Relaxed structures: NbCu2

Films of NbCu2 with (11-20) faces were cut to different thicknesses. Each has the bulk's composition, and bare surfaces. The in-plane lattice was held at the bulk's, and all atoms relaxed.

NbCu2 (P6/mmm), relaxed in r2SCAN+SOC:
{"group": "P6/mmm", "cell": {"a": 4.264, "c": 2.58}, "sites": [["Cu", "2d", "1/3", "2/3", 0.5], ["Nb", "1a", 0, 0, 0]]}

The (11-20) surface of NbCu2 (P6/mmm), 4.2 Å film, relaxed in r2SCAN:
6
Lattice="2.5795 0 0 0 7.3848 0 0 0 15.1172" pbc="T T F"
Cu 1.29 1.328 6.288
Cu 1.29 6.057 6.288
Nb 0 3.692 6.894
Nb 0 0 8.223
Cu 1.29 2.365 8.829
Cu 1.29 5.02 8.829

The (11-20) surface of NbCu2 (P6/mmm), 4.2 Å film, relaxed in PBEsol:
6
Lattice="2.5713 0 0 0 7.3341 0 0 0 15.1172" pbc="T T F"
Cu 1.286 1.344 6.277
Cu 1.286 5.99 6.277
Nb 0 3.667 6.945
Nb 0 0 8.172
Cu 1.286 2.323 8.84
Cu 1.286 5.011 8.84

The (11-20) surface of NbCu2 (P6/mmm), 4.2 Å film, relaxed in r2SCAN+SOC:
6
Lattice="2.5796 0 0 0 7.3849 0 0 0 15.1172" pbc="T T F"
Cu 1.29 1.327 6.289
Cu 1.29 6.057 6.289
Nb 0 3.692 6.893
Nb 0 0 8.224
Cu 1.29 2.365 8.828
Cu 1.29 5.02 8.828

The (11-20) surface of NbCu2 (P6/mmm), 6.4 Å film, relaxed in r2SCAN:
9
Lattice="2.5795 0 0 0 7.3848 0 0 0 17.2344" pbc="T T F"
Cu 1.29 1.242 6.449
Cu 1.29 6.142 6.449
Nb 0 3.692 6.622
Nb 0 0 8.617
Cu 1.29 2.433 8.617
Cu 1.29 4.952 8.617
Nb 0 3.692 10.613
Cu 1.29 1.242 10.785
Cu 1.29 6.142 10.785

The (11-20) surface of NbCu2 (P6/mmm), 6.4 Å film, relaxed in PBEsol:
9
Lattice="2.5713 0 0 0 7.3341 0 0 0 17.2344" pbc="T T F"
Cu 1.286 1.236 6.465
Cu 1.286 6.098 6.465
Nb 0 3.667 6.632
Nb 0 0 8.617
Cu 1.286 2.419 8.617
Cu 1.286 4.915 8.617
Nb 0 3.667 10.602
Cu 1.286 1.236 10.77
Cu 1.286 6.098 10.77

The (11-20) surface of NbCu2 (P6/mmm), 6.4 Å film, relaxed in r2SCAN+SOC:
9
Lattice="2.5796 0 0 0 7.3849 0 0 0 17.2344" pbc="T T F"
Cu 1.29 1.242 6.45
Cu 1.29 6.142 6.45
Nb 0 3.692 6.622
Nb 0 0 8.617
Cu 1.29 2.433 8.617
Cu 1.29 4.952 8.617
Nb 0 3.692 10.613
Cu 1.29 1.242 10.785
Cu 1.29 6.142 10.785

The (11-20) surface of NbCu2 (P6/mmm), 8.5 Å film, relaxed in r2SCAN:
12
Lattice="2.5795 0 0 0 7.3848 0 0 0 19.3515" pbc="T T F"
Cu 1.29 1.255 6.439
Cu 1.29 6.13 6.439
Nb 0 3.692 6.61
Nb 0 0 8.532
Cu 1.29 2.465 8.646
Cu 1.29 4.92 8.646
Cu 1.29 1.228 10.706
Cu 1.29 6.157 10.706
Nb 0 3.692 10.819
Nb 0 0 12.742
Cu 1.29 2.437 12.912
Cu 1.29 4.948 12.912

The (11-20) surface of NbCu2 (P6/mmm), 8.5 Å film, relaxed in PBEsol:
12
Lattice="2.5713 0 0 0 7.3341 0 0 0 19.3515" pbc="T T F"
Cu 1.286 1.249 6.462
Cu 1.286 6.085 6.462
Nb 0 3.667 6.636
Nb 0 0 8.545
Cu 1.286 2.447 8.652
Cu 1.286 4.887 8.652
Cu 1.286 1.22 10.7
Cu 1.286 6.114 10.7
Nb 0 3.667 10.806
Nb 0 0 12.715
Cu 1.286 2.418 12.89
Cu 1.286 4.916 12.89

The (11-20) surface of NbCu2 (P6/mmm), 8.5 Å film, relaxed in r2SCAN+SOC:
12
Lattice="2.5796 0 0 0 7.3849 0 0 0 19.3515" pbc="T T F"
Cu 1.29 1.255 6.439
Cu 1.29 6.13 6.439
Nb 0 3.692 6.609
Nb 0 0 8.532
Cu 1.29 2.465 8.646
Cu 1.29 4.92 8.646
Cu 1.29 1.228 10.706
Cu 1.29 6.157 10.706
Nb 0 3.692 10.819
Nb 0 0 12.742
Cu 1.29 2.437 12.912
Cu 1.29 4.948 12.912

The (11-20) surface of NbCu2 (P6/mmm), 10.6 Å film, relaxed in r2SCAN+SOC:
15
Lattice="2.5796 0 0 0 7.3849 0 0 0 21.4687" pbc="T T F"
Cu 1.29 1.248 6.436
Cu 1.29 6.136 6.436
Nb 0 3.692 6.614
Nb 0 0 8.541
Cu 1.29 2.451 8.636
Cu 1.29 4.934 8.636
Cu 1.29 1.211 10.734
Nb 0 3.692 10.734
Cu 1.29 6.174 10.734
Cu 1.29 2.451 12.833
Cu 1.29 4.934 12.833
Nb 0 0 12.928
Nb 0 3.692 14.854
Cu 1.29 1.248 15.033
Cu 1.29 6.136 15.033
